Relaxed point defects in BaCO3 (Pnma)

Each is one defect in a periodic cell, named by the atoms that it adds and removes. Nearby atoms may have rearranged, and its site needn't be the most stable one. Unless it was free, the lattice is the bulk crystal's, which may come from another functional.

One O vacancy (Ba16C16O47, charge +2), loosely relaxed in r2SCAN:
79
Lattice="-6.3957 0 8.9488 -6.3957 0 -8.9488 -6.3957 -10.6634 0" pbc="T T T"
O -9.059 -5.51 -7.329
C -5.899 -1.287 -6.775
C -9.049 -6.634 -6.707
O -12.229 -7.815 -6.099
O -5.902 -2.418 -6.15
O -5.828 -0.179 -6.111
O -8.99 -6.688 -5.417
O -8.934 -1.327 -5.295
Ba -14.344 -9.341 -5.188
Ba -7.933 -4.03 -5.218
Ba -11.213 -6.667 -3.745
Ba -4.808 -1.328 -3.75
O -9.992 -9.326 -3.642
O -10.15 -4.028 -3.583
O -13.276 -5.046 -2.873
O -6.872 -2.971 -2.871
O -13.26 -10.456 -2.805
O -13.275 -8.216 -2.806
O -6.906 -5.219 -2.779
C -9.893 -9.326 -2.356
C -16.697 -9.336 -2.299
C -10.148 -4.002 -2.289
C -13.291 -9.336 -2.156
C -6.912 -4.06 -2.185
C -13.311 -3.961 -2.181
O -9.802 -10.447 -1.709
O -9.894 -8.209 -1.7
O -10.128 -2.874 -1.66
O -16.789 -10.456 -1.647
O -10.21 -5.111 -1.623
O -3.833 -2.898 -1.625
O -13.385 -9.337 -0.865
O -13.402 -4.025 -0.887
O -7.012 -4.002 -0.893
O -7.065 -9.209 -0.809
Ba -14.417 -6.658 -0.798
Ba -8.029 -1.349 -0.805
Ba -8.169 -6.446 -0.578
Ba -1.791 -1.606 -0.556
Ba -11.125 -9.335 0.723
Ba -17.478 -9.325 0.834
Ba -11.219 -3.963 0.765
Ba -4.831 -4.045 0.772
O -12.215 -6.689 0.884
O -5.909 -6.725 0.893
O -12.314 -1.261 0.876
O -5.815 -1.325 0.865
O -15.447 -7.745 1.557
O -9.061 -2.487 1.61
O -9.05 -0.25 1.554
O -9.068 -7.766 1.692
O -9.147 -5.523 1.74
O -2.672 -0.246 1.691
O -2.768 -2.487 1.757
C -12.257 -6.678 2.174
C -5.9 -6.703 2.191
C -9.054 -1.363 2.235
C -5.866 -1.329 2.155
C -9.069 -6.66 2.362
C -2.676 -1.347 2.371
O -12.25 -7.796 2.837
O -12.256 -5.556 2.819
O -5.904 -5.575 2.822
O -5.877 -2.449 2.805
O -5.857 -0.209 2.813
Ba -14.398 -9.34 3.428
O -9.001 -1.315 3.525
O -8.943 -6.672 3.646
Ba -7.942 -3.973 3.734
Ba -4.736 -1.423 5.141
Ba -11.123 -6.582 5.152
O -10.22 -9.339 5.361
O -10.159 -3.986 5.366
O -13.189 -9.99 5.957
O -6.916 -2.8 6.181
C -10.156 -4.008 6.66
C -13.313 -9.591 7.046
O -10.367 -8.209 7.294
O -10.126 -5.134 7.292

One O vacancy (Ba16C16O47, charge +1, atomic moments summing to 0.6 μB), loosely relaxed in r2SCAN:
79
Lattice="-6.3957 0 8.9488 -6.3957 0 -8.9488 -6.3957 -10.6634 0" pbc="T T T"
O -9.062 -5.536 -7.308
C -5.879 -1.314 -6.769
C -9.063 -6.66 -6.676
O -12.239 -7.802 -6.114
O -5.884 -2.44 -6.133
O -5.842 -0.197 -6.117
O -9.006 -6.687 -5.383
O -8.992 -1.343 -5.353
Ba -14.34 -9.346 -5.21
Ba -7.964 -4.011 -5.23
Ba -11.218 -6.661 -3.737
Ba -4.828 -1.342 -3.74
O -10.091 -9.332 -3.595
O -10.162 -4.008 -3.581
O -6.894 -2.967 -2.85
O -13.303 -10.46 -2.823
O -13.305 -8.217 -2.822
O -6.918 -5.213 -2.799
O -13.3 -5.076 -2.842
C -16.551 -9.327 -2.298
C -10.059 -9.331 -2.302
C -10.137 -3.998 -2.287
C -13.312 -9.339 -2.174
C -6.918 -4.07 -2.18
C -13.319 -3.966 -2.182
O -10.064 -10.452 -1.655
O -16.558 -10.449 -1.653
O -10.057 -8.209 -1.656
O -10.157 -5.115 -1.632
O -10.138 -2.875 -1.647
O -3.743 -2.885 -1.64
O -13.375 -9.342 -0.883
O -7.038 -9.27 -0.876
O -13.393 -3.983 -0.889
O -6.992 -4.043 -0.888
Ba -14.411 -6.663 -0.761
Ba -8.011 -1.36 -0.773
Ba -1.672 -1.396 -0.702
Ba -8.112 -6.577 -0.647
Ba -11.173 -9.338 0.744
Ba -4.776 -4.008 0.749
Ba -17.525 -9.333 0.777
Ba -11.193 -3.984 0.756
O -12.229 -6.685 0.921
O -5.857 -6.693 0.888
O -12.258 -1.305 0.884
O -5.82 -1.344 0.882
O -15.469 -7.774 1.604
O -9.065 -2.481 1.622
O -9.069 -0.24 1.601
O -9.086 -7.78 1.683
O -9.095 -5.538 1.684
O -2.675 -2.46 1.657
O -2.67 -0.219 1.656
C -12.268 -6.674 2.213
C -5.874 -6.685 2.183
C -5.866 -1.342 2.174
C -9.073 -6.66 2.331
C -9.07 -1.361 2.259
C -2.663 -1.339 2.305
O -5.874 -5.561 2.824
O -5.847 -2.459 2.828
O -5.884 -0.221 2.824
O -12.283 -7.789 2.875
O -12.242 -5.549 2.853
Ba -14.427 -9.353 3.579
O -8.986 -6.656 3.621
O -9.024 -1.337 3.551
Ba -7.953 -3.987 3.726
Ba -11.146 -6.631 5.204
Ba -4.78 -1.357 5.19
O -10.175 -9.318 5.358
O -10.155 -4.004 5.367
O -13.243 -10.179 6.002
O -6.918 -2.829 6.14
C -10.121 -4.005 6.661
C -13.33 -9.264 6.835
O -10.19 -8.205 7.302
O -10.118 -5.127 7.305

One Ba vacancy (Ba15C16O48, charge -2), loosely relaxed in r2SCAN:
79
Lattice="-6.3957 0 8.9488 -6.3957 0 -8.9488 -6.3957 -10.6634 0" pbc="T T T"
O -8.962 -5.4 -7.417
C -9.114 -6.526 -6.751
C -5.892 -1.344 -6.781
O -12.31 -7.774 -6.138
O -5.886 -2.462 -6.128
O -5.914 -0.224 -6.138
O -9.18 -6.473 -5.471
O -8.995 -1.314 -5.343
Ba -14.364 -9.33 -5.226
Ba -7.98 -4 -5.244
Ba -11.179 -6.707 -3.762
Ba -4.787 -1.292 -3.763
O -10.192 -3.972 -3.599
O -10.477 -9.331 -3.526
O -13.352 -8.209 -2.851
O -6.974 -5.141 -2.858
O -13.352 -10.454 -2.849
O -13.296 -5.1 -2.849
O -6.902 -2.899 -2.849
C -16.459 -9.332 -2.268
C -10.227 -9.331 -2.274
C -10.142 -3.98 -2.309
C -13.335 -9.331 -2.207
C -13.328 -3.977 -2.207
C -6.933 -4.023 -2.208
O -10.135 -5.106 -1.666
O -10.142 -2.863 -1.653
O -3.741 -2.895 -1.666
O -16.461 -10.452 -1.623
O -10.131 -10.456 -1.622
O -16.46 -8.212 -1.624
O -10.133 -8.208 -1.621
O -13.35 -9.331 -0.913
O -13.364 -3.974 -0.913
O -6.97 -4.025 -0.914
Ba -14.393 -6.655 -0.753
Ba -8.062 -6.693 -0.738
Ba -8.001 -1.343 -0.746
Ba -1.66 -1.306 -0.726
O -7.078 -9.331 -0.636
Ba -11.166 -3.991 0.74
Ba -4.775 -4.006 0.735
Ba -17.466 -9.338 0.819
Ba -11.199 -9.33 0.775
O -12.203 -6.622 0.86
O -5.83 -6.642 0.878
O -12.226 -1.356 0.877
O -5.808 -1.377 0.859
O -15.572 -7.623 1.541
O -8.962 -2.597 1.533
O -9.174 -0.37 1.543
O -9.045 -7.8 1.664
O -9.118 -5.565 1.669
O -2.724 -2.432 1.669
O -2.648 -0.196 1.663
C -5.892 -6.652 2.169
C -12.169 -6.632 2.164
C -9.112 -1.469 2.196
C -5.772 -1.367 2.162
C -9.072 -6.686 2.317
C -2.676 -1.311 2.315
O -11.972 -7.723 2.797
O -12.279 -5.504 2.805
O -5.886 -5.534 2.821
O -5.883 -2.494 2.804
O -5.573 -0.277 2.797
O -9.177 -1.519 3.477
O -8.997 -6.682 3.608
Ba -7.986 -4.007 3.7
Ba -11.282 -6.743 5.213
Ba -4.885 -1.253 5.22
O -10.193 -4.026 5.35
O -10.102 -9.334 5.387
O -6.975 -2.859 6.092
O -13.12 -10.456 6.412
O -13.121 -8.209 6.413
C -10.142 -4.021 6.64
C -13.229 -9.332 7.025
O -10.141 -5.137 7.295

One Ba vacancy (Ba15C16O48, charge -1, atomic moments summing to 0.9 μB), loosely relaxed in r2SCAN:
79
Lattice="-6.3957 0 8.9488 -6.3957 0 -8.9488 -6.3957 -10.6634 0" pbc="T T T"
O -9.007 -5.456 -7.395
C -5.881 -1.34 -6.781
C -9.096 -6.572 -6.727
O -12.301 -7.778 -6.136
O -5.868 -2.458 -6.129
O -5.904 -0.221 -6.134
O -9.13 -6.524 -5.45
O -8.997 -1.325 -5.348
Ba -14.373 -9.331 -5.243
Ba -7.956 -3.972 -5.23
Ba -11.192 -6.703 -3.755
Ba -4.796 -1.291 -3.752
O -10.178 -3.983 -3.602
O -10.444 -9.331 -3.528
O -13.349 -10.452 -2.866
O -13.349 -8.211 -2.865
O -6.962 -5.137 -2.851
O -13.291 -5.102 -2.847
O -6.895 -2.899 -2.847
C -16.472 -9.332 -2.253
C -10.211 -9.332 -2.272
C -10.135 -3.987 -2.311
C -13.334 -9.332 -2.219
C -13.327 -3.98 -2.2
C -6.931 -4.021 -2.2
O -10.145 -5.109 -1.665
O -10.126 -2.868 -1.661
O -3.75 -2.891 -1.664
O -16.481 -10.451 -1.607
O -10.121 -10.454 -1.619
O -16.479 -8.212 -1.608
O -10.124 -8.21 -1.618
O -13.354 -9.331 -0.926
O -13.379 -3.984 -0.908
O -6.985 -4.016 -0.907
Ba -14.386 -6.657 -0.786
Ba -7.988 -1.339 -0.791
O -7.061 -9.332 -0.671
Ba -8.058 -6.665 -0.726
Ba -1.665 -1.329 -0.72
Ba -11.189 -4.004 0.729
Ba -4.796 -3.993 0.727
Ba -17.511 -9.333 0.819
Ba -11.212 -9.338 0.788
O -5.824 -6.653 0.876
O -12.227 -6.627 0.859
O -5.833 -1.372 0.859
O -12.219 -1.345 0.877
O -15.526 -7.673 1.573
O -9.008 -2.54 1.556
O -9.128 -0.323 1.574
O -9.049 -7.787 1.656
O -9.119 -5.551 1.667
O -2.724 -2.449 1.668
O -2.654 -0.211 1.656
C -5.883 -6.659 2.168
C -12.185 -6.632 2.162
C -9.094 -1.423 2.224
C -5.789 -1.366 2.161
C -9.074 -6.675 2.311
C -2.678 -1.323 2.31
O -11.978 -7.719 2.798
O -12.299 -5.504 2.802
O -5.87 -5.54 2.82
O -5.904 -2.494 2.801
O -5.582 -0.28 2.798
O -9.127 -1.47 3.501
O -8.998 -6.674 3.602
Ba -7.958 -4.027 3.719
Ba -11.29 -6.725 5.199
Ba -4.891 -1.27 5.196
O -10.177 -4.014 5.347
O -10.106 -9.331 5.404
O -6.964 -2.864 6.099
O -13.154 -10.453 6.379
O -13.153 -8.21 6.381
C -10.135 -4.013 6.638
C -13.246 -9.332 6.99
O -10.124 -5.132 7.287

One C vacancy (Ba16C15O48, charge -4), loosely relaxed in r2SCAN:
79
Lattice="-6.3957 0 8.9488 -6.3957 0 -8.9488 -6.3957 -10.6634 0" pbc="T T T"
O -8.991 -5.526 -7.37
O -9.012 -2.547 -7.242
C -5.741 -1.433 -6.783
C -9.07 -6.651 -6.711
O -12.146 -7.682 -6.135
O -5.748 -0.315 -6.134
Ba -14.298 -9.33 -5.687
O -9.119 -6.609 -5.422
O -8.852 -1.391 -5.328
Ba -7.918 -4.045 -5.189
Ba -11.195 -6.666 -3.737
Ba -4.798 -1.329 -3.737
O -10.365 -9.33 -3.557
O -10.121 -4.035 -3.59
O -13.359 -10.451 -2.983
O -13.36 -8.212 -2.983
O -7.021 -7.739 -3.014
O -13.351 -5.271 -2.82
O -6.764 -4.945 -2.774
O -6.954 -2.728 -2.821
C -16.477 -9.332 -2.372
C -13.358 -9.331 -2.35
C -10.308 -9.33 -2.265
C -10.086 -4.034 -2.296
C -13.258 -4.157 -2.142
C -6.861 -3.842 -2.142
O -16.498 -10.447 -1.708
O -10.107 -5.155 -1.651
O -3.711 -2.843 -1.65
O -10.307 -10.449 -1.618
O -10.307 -8.211 -1.618
O -10.078 -2.913 -1.649
O -13.393 -9.331 -1.043
O -13.304 -4.19 -0.854
O -6.907 -3.808 -0.854
Ba -7.861 -7.103 -0.802
Ba -14.459 -6.722 -0.787
Ba -8.064 -1.273 -0.787
Ba -1.461 -0.894 -0.81
O -7.297 -9.332 0.425
Ba -17.637 -9.329 0.695
Ba -11.097 -4.07 0.713
Ba -4.703 -3.931 0.718
Ba -11.263 -9.33 0.752
O -12.299 -6.687 0.859
O -5.63 -6.546 0.88
O -12.027 -1.451 0.882
O -5.904 -1.31 0.858
O -15.455 -7.768 1.607
O -8.992 -2.47 1.578
O -9.06 -0.228 1.608
O -9.469 -7.641 1.739
O -9.014 -5.451 1.707
O -3.074 -0.358 1.739
C -12.303 -6.693 2.155
C -5.741 -6.564 2.165
C -9.07 -1.346 2.237
C -5.908 -1.304 2.154
C -9.127 -6.565 2.356
C -2.73 -1.433 2.356
O -12.324 -7.801 2.799
O -12.239 -5.563 2.791
O -5.795 -5.446 2.823
O -12.189 -2.551 2.824
O -5.845 -2.434 2.79
O -5.928 -0.196 2.799
O -9.119 -1.39 3.526
O -8.853 -6.607 3.62
Ba -7.915 -3.953 3.758
Ba -14.234 -9.335 4.222
O -10.072 -9.331 5.293
Ba -11.333 -6.723 5.254
Ba -4.942 -1.275 5.253
O -10.121 -3.961 5.359
O -7.025 -0.257 5.937
O -6.767 -3.053 6.175
C -10.086 -3.964 6.653
O -10.101 -8.216 7.24
O -10.079 -5.085 7.3

One C vacancy (Ba16C15O48, charge -3, atomic moments summing to 0.9 μB), loosely relaxed in r2SCAN:
79
Lattice="-6.3957 0 8.9488 -6.3957 0 -8.9488 -6.3957 -10.6634 0" pbc="T T T"
O -9.007 -5.534 -7.336
O -9.001 -2.53 -7.267
C -5.729 -1.416 -6.784
C -9.041 -6.663 -6.687
O -12.109 -7.695 -6.13
O -5.715 -0.302 -6.13
Ba -14.281 -9.329 -5.689
O -9.051 -6.638 -5.391
O -8.916 -1.395 -5.333
Ba -7.926 -4.032 -5.209
Ba -11.223 -6.646 -3.735
Ba -4.821 -1.351 -3.737
O -10.339 -9.33 -3.572
O -10.159 -4.009 -3.611
O -13.351 -10.453 -2.975
O -13.352 -8.209 -2.976
O -13.315 -5.115 -2.82
O -6.895 -5.121 -2.789
O -6.921 -2.884 -2.82
C -16.429 -9.33 -2.374
C -13.358 -9.331 -2.341
C -10.284 -9.33 -2.282
C -10.108 -4.015 -2.317
C -13.3 -3.993 -2.148
C -6.905 -4.006 -2.149
O -16.445 -10.448 -1.716
O -16.446 -8.213 -1.715
O -10.107 -5.133 -1.671
O -10.107 -2.89 -1.67
O -3.712 -2.864 -1.669
O -10.283 -10.45 -1.633
O -10.283 -8.211 -1.633
O -13.405 -9.331 -1.037
O -13.331 -4.027 -0.862
O -6.936 -3.972 -0.863
Ba -14.438 -6.678 -0.802
Ba -8.045 -1.317 -0.799
Ba -7.874 -7.138 -0.729
Ba -1.48 -0.86 -0.729
O -7.312 -9.332 0.505
Ba -17.59 -9.33 0.669
Ba -11.308 -9.328 0.738
Ba -11.102 -4.054 0.71
Ba -4.707 -3.949 0.71
O -12.308 -6.662 0.865
O -5.626 -6.567 0.879
O -12.022 -1.43 0.879
O -5.912 -1.336 0.866
O -15.419 -7.776 1.623
O -9.007 -2.464 1.612
O -9.023 -0.221 1.622
O -9.49 -7.647 1.725
O -9.002 -5.467 1.682
O -3.096 -0.351 1.725
C -12.311 -6.674 2.161
C -5.729 -6.581 2.165
C -5.916 -1.323 2.161
C -9.152 -6.57 2.343
C -2.757 -1.428 2.342
C -9.042 -1.334 2.26
O -12.359 -7.789 2.8
O -12.222 -5.555 2.809
O -5.8 -5.46 2.818
O -12.194 -2.537 2.817
O -5.826 -2.442 2.809
O -5.964 -0.207 2.8
O -8.915 -6.604 3.616
O -9.052 -1.359 3.557
Ba -7.926 -3.968 3.743
Ba -14.309 -9.331 4.043
Ba -11.291 -6.773 5.237
Ba -4.897 -1.225 5.237
O -10.036 -9.331 5.288
O -10.158 -3.987 5.34
O -13.314 -10.57 6.039
O -13.313 -8.094 6.042
O -6.894 -2.878 6.161
C -10.108 -3.982 6.634
O -10.107 -5.107 7.28

One interstitial O atom (Ba16C16O49, charge -2), relaxed in r2SCAN:
81
Lattice="-6.3957 0 8.9488 -6.3957 0 -8.9488 -6.3957 -10.6634 0" pbc="T T T"
O -9.139 -5.617 -7.412
C -5.93 -1.353 -6.758
C -9.092 -6.714 -6.732
O -6.073 -2.467 -6.133
O -5.769 -0.251 -6.088
O -12.166 -7.879 -6.047
O -9.107 -6.684 -5.437
Ba -8.22 -3.995 -5.37
O -9.108 -1.317 -5.438
Ba -14.288 -9.409 -5.146
Ba -11.204 -6.698 -3.658
Ba -4.844 -1.402 -3.69
O -10.143 -9.319 -3.556
O -10.281 -4 -3.551
O -7.197 -5.129 -3.151
O -7.203 -2.866 -3.154
O -13.309 -5.123 -2.911
O -13.264 -8.331 -2.763
O -13.292 -10.571 -2.701
O -6.898 -8.091 -2.701
C -6.846 -3.996 -2.621
C -16.49 -9.342 -2.261
C -10.093 -9.32 -2.261
C -13.304 -4.001 -2.273
C -10.203 -4 -2.264
C -13.288 -9.442 -2.075
O -3.527 -2.882 -1.749
O -16.46 -10.454 -1.606
O -10.125 -10.451 -1.625
O -16.524 -8.211 -1.625
O -10.064 -8.208 -1.606
O -10.188 -5.118 -1.61
O -10.188 -2.881 -1.61
O -6.167 -3.992 -1.546
O -13.328 -4 -0.972
O -13.344 -9.394 -0.792
O -6.946 -9.268 -0.791
Ba -14.394 -6.687 -0.814
Ba -1.604 -1.314 -0.809
Ba -7.95 -6.246 -0.494
Ba -7.947 -1.754 -0.492
Ba -4.921 -3.994 0.713
Ba -17.5 -9.387 0.764
Ba -11.1 -9.279 0.761
Ba -11.243 -3.998 0.778
O -7.565 -4.003 0.791
O -12.306 -6.678 0.898
O -12.304 -1.323 0.898
O -5.673 -6.763 0.962
O -5.674 -1.238 0.963
O -2.743 -2.385 1.537
O -15.375 -7.847 1.605
O -2.586 -0.155 1.604
O -8.921 -7.87 1.753
O -8.922 -0.132 1.754
O -9.616 -5.758 1.912
O -9.613 -2.246 1.91
C -12.328 -6.648 2.19
C -2.697 -1.288 2.215
C -5.74 -6.754 2.254
C -5.741 -1.248 2.254
C -9.168 -6.82 2.473
C -9.168 -1.184 2.472
O -12.472 -5.533 2.815
O -12.165 -7.75 2.86
O -5.73 -5.64 2.904
O -5.731 -2.363 2.903
O -5.773 -0.123 2.901
Ba -7.938 -3.999 3.378
O -8.919 -6.824 3.745
O -8.918 -1.18 3.745
Ba -14.287 -9.254 3.807
Ba -11.241 -6.601 5.255
O -10.218 -4.002 5.283
Ba -4.809 -1.307 5.284
O -10.144 -9.343 5.393
O -6.911 -2.879 6.037
O -13.263 -10.331 6.187
C -10.006 -4.001 6.566
C -13.288 -9.22 6.874
O -9.927 -5.12 7.202

O in place of one Ba atom (Ba15C16O49, charge -2), loosely relaxed in r2SCAN:
80
Lattice="-6.3957 0 8.9488 -6.3957 0 -8.9488 -6.3957 -10.6634 0" pbc="T T T"
O -8.947 -5.396 -7.46
C -9.111 -6.517 -6.79
C -5.952 -1.364 -6.838
O -5.98 -2.487 -6.195
O -5.997 -0.25 -6.192
O -12.293 -7.772 -6.125
O -9.234 -6.444 -5.515
O -9.028 -1.309 -5.35
Ba -8.018 -3.994 -5.275
Ba -14.354 -9.33 -5.241
O -9.728 -10.015 -4.318
Ba -11.201 -6.591 -3.786
Ba -4.789 -1.378 -3.832
O -10.217 -3.943 -3.599
O -9.824 -8.9 -3.402
O -13.235 -10.429 -2.884
O -13.223 -8.192 -2.868
O -7.006 -5.173 -2.877
O -13.303 -5.067 -2.859
O -6.956 -2.934 -2.898
O -6.668 -8.182 -2.424
C -16.415 -9.325 -2.261
C -10.145 -3.949 -2.307
C -13.245 -9.316 -2.226
C -6.946 -4.049 -2.242
C -13.34 -3.943 -2.215
C -10.073 -9.185 -2.121
O -10.189 -10.371 -1.697
O -10.122 -5.077 -1.667
O -3.751 -2.89 -1.66
O -10.143 -2.836 -1.655
O -16.395 -10.446 -1.625
O -16.425 -8.209 -1.61
O -10.213 -8.125 -1.418
O -13.325 -9.323 -0.937
O -6.922 -4.036 -0.949
O -13.366 -3.945 -0.923
Ba -14.378 -6.646 -0.773
Ba -7.935 -1.347 -0.812
Ba -8.031 -6.662 -0.678
Ba -1.684 -1.286 -0.742
O -7.165 -9.305 -0.558
Ba -11.172 -3.987 0.738
Ba -4.774 -3.992 0.742
O -12.229 -1.367 0.823
Ba -17.415 -9.36 0.874
Ba -11.274 -9.326 0.869
O -5.796 -6.656 0.881
O -12.23 -6.61 0.897
O -5.802 -1.37 0.885
O -8.823 -2.7 1.364
O -9.171 -0.493 1.435
O -15.524 -7.62 1.512
O -9.07 -7.817 1.689
O -9.157 -5.584 1.698
O -2.737 -2.42 1.657
O -2.701 -0.185 1.659
C -9.126 -1.616 2.045
C -5.876 -6.66 2.169
C -12.188 -6.606 2.199
C -5.795 -1.376 2.188
C -9.093 -6.705 2.343
C -2.708 -1.301 2.309
O -12.003 -7.696 2.842
O -12.278 -5.478 2.835
O -5.892 -5.534 2.813
O -5.881 -2.509 2.82
O -5.645 -0.286 2.838
O -9.366 -1.75 3.295
O -8.993 -6.696 3.632
Ba -7.987 -4.015 3.691
Ba -11.277 -6.751 5.248
Ba -4.897 -1.229 5.228
O -10.068 -9.316 5.393
O -10.178 -4.047 5.367
O -6.999 -2.828 6.085
O -13.01 -10.43 6.544
C -10.139 -4.022 6.656
C -13.2 -9.305 7.131
O -10.137 -5.131 7.322

O in place of one Ba atom (Ba15C16O49, charge +1, atomic moments summing to 0.9 μB), relaxed in r2SCAN:
80
Lattice="-6.3957 0 8.9488 -6.3957 0 -8.9488 -6.3957 -10.6634 0" pbc="T T T"
O -9.034 -5.449 -7.424
C -9.144 -6.557 -6.759
C -5.881 -1.326 -6.784
O -6.023 -2.456 -6.166
O -12.323 -7.771 -6.145
O -5.79 -0.228 -6.103
O -9.191 -6.508 -5.483
O -8.997 -1.319 -5.355
Ba -14.375 -9.332 -5.256
Ba -8.026 -4.002 -5.206
O -9.709 -9.311 -4.103
Ba -11.27 -6.593 -3.814
Ba -5.017 -1.553 -3.767
O -10.218 -3.981 -3.536
O -13.229 -8.254 -2.878
O -13.229 -10.496 -2.827
O -13.321 -5.121 -2.849
O -7.007 -5.15 -2.791
O -7.06 -2.911 -2.787
C -9.805 -9.49 -2.679
O -6.825 -8.262 -2.536
C -16.449 -9.339 -2.257
O -9.709 -10.643 -2.233
C -13.24 -9.357 -2.206
C -13.321 -4.001 -2.195
C -10.176 -4.009 -2.242
O -10.09 -8.427 -2.089
C -7.043 -4.038 -2.141
O -3.803 -2.912 -1.663
O -16.431 -10.45 -1.598
O -16.494 -8.215 -1.618
O -10.224 -5.148 -1.622
O -10.13 -2.908 -1.57
O -13.31 -9.337 -0.917
O -13.349 -4.017 -0.903
Ba -14.374 -6.685 -0.804
O -7.105 -4.029 -0.849
Ba -8.131 -6.657 -0.716
Ba -1.632 -1.442 -0.692
Ba -8.033 -1.316 -0.724
O -7.229 -9.332 -0.625
Ba -4.85 -4.003 0.716
Ba -17.588 -9.288 0.762
Ba -11.238 -9.331 0.84
Ba -11.227 -4.008 0.799
O -5.893 -6.662 0.855
O -12.233 -6.628 0.871
O -5.865 -1.352 0.862
O -12.173 -1.309 0.878
O -9.117 -7.755 1.65
O -15.586 -7.658 1.552
O -2.677 -0.224 1.636
O -9.128 -5.513 1.69
O -2.794 -2.459 1.679
O -8.957 -0.011 1.689
C -5.932 -6.66 2.146
C -12.23 -6.647 2.175
C -5.848 -1.36 2.168
C -9.106 -6.651 2.322
O -9.34 -2.162 2.273
C -2.71 -1.329 2.306
C -9.113 -0.94 2.479
O -12.05 -7.743 2.805
O -12.354 -5.526 2.824
O -5.922 -5.533 2.788
O -6.013 -2.488 2.792
O -5.627 -0.283 2.819
O -9.015 -6.668 3.609
Ba -7.967 -4.055 3.78
O -9.031 -0.73 3.89
O -15.002 -10.043 4.278
Ba -11.315 -6.757 5.21
Ba -4.843 -1.294 5.224
O -10.217 -4.044 5.348
O -10.074 -9.348 5.403
O -6.951 -2.881 6.113
O -12.998 -10.482 6.534
C -10.163 -4.042 6.646
C -13.27 -9.358 7.07
O -10.125 -5.154 7.291

O in place of one C atom (Ba16C15O49, charge -4), loosely relaxed in r2SCAN:
80
Lattice="-6.3957 0 8.9488 -6.3957 0 -8.9488 -6.3957 -10.6634 0" pbc="T T T"
O -9.004 -5.523 -7.399
O -9.02 -2.52 -7.229
C -5.724 -1.437 -6.772
C -9.096 -6.641 -6.731
O -12.197 -7.675 -6.127
O -5.726 -0.33 -6.105
Ba -14.32 -9.347 -5.545
O -9.156 -6.593 -5.447
O -8.768 -1.435 -5.28
Ba -7.893 -4.061 -5.217
Ba -11.208 -6.653 -3.759
Ba -4.735 -1.316 -3.741
O -10.367 -9.307 -3.573
O -10.116 -4.013 -3.645
O -7.064 -7.679 -3.156
O -13.327 -10.443 -2.983
O -13.361 -8.205 -2.981
O -13.39 -5.287 -2.822
O -6.767 -4.94 -2.81
O -6.88 -2.719 -2.836
C -16.503 -9.334 -2.368
C -10.087 -4.002 -2.354
C -13.338 -9.324 -2.345
C -10.275 -9.305 -2.283
C -6.834 -3.836 -2.17
C -13.234 -4.185 -2.14
O -16.537 -10.452 -1.717
O -10.121 -5.123 -1.702
O -10.069 -2.885 -1.707
O -10.253 -10.423 -1.633
O -10.274 -8.184 -1.64
O -3.661 -2.86 -1.648
O -13.37 -9.326 -1.042
Ba -7.871 -6.91 -0.989
O -13.329 -4.206 -0.852
O -6.902 -3.823 -0.882
Ba -1.447 -1.038 -0.939
Ba -14.469 -6.742 -0.785
Ba -8.056 -1.26 -0.841
O -6.981 -9.298 -0.621
Ba -17.601 -9.341 0.746
Ba -11.211 -9.322 0.724
Ba -11.08 -4.055 0.687
Ba -4.703 -3.925 0.715
O -7.423 -9.578 0.788
O -12.27 -6.682 0.814
O -5.887 -1.316 0.788
O -5.728 -6.564 0.873
O -12.012 -1.44 0.891
O -8.951 -2.474 1.498
O -9.053 -0.232 1.527
O -15.48 -7.764 1.593
O -9.384 -7.621 1.696
O -8.996 -5.418 1.703
O -3.196 -0.362 1.901
C -12.268 -6.691 2.111
C -5.925 -1.289 2.083
C -5.798 -6.565 2.16
C -9.073 -1.352 2.154
C -9.087 -6.547 2.333
C -2.741 -1.438 2.425
O -12.209 -5.562 2.75
O -5.841 -2.409 2.74
O -6.002 -0.176 2.708
O -12.277 -7.801 2.752
O -5.812 -5.438 2.808
O -12.169 -2.566 2.818
O -9.174 -1.397 3.435
O -8.843 -6.593 3.605
Ba -7.91 -3.904 3.754
Ba -14.274 -9.323 4.131
Ba -11.318 -6.733 5.209
Ba -4.966 -1.239 5.178
O -10.101 -9.33 5.29
O -10.1 -3.966 5.357
O -7.186 -0.432 5.726
O -6.633 -3.095 6.182
C -10.073 -3.978 6.65
O -10.105 -8.22 7.239
O -10.111 -5.099 7.292
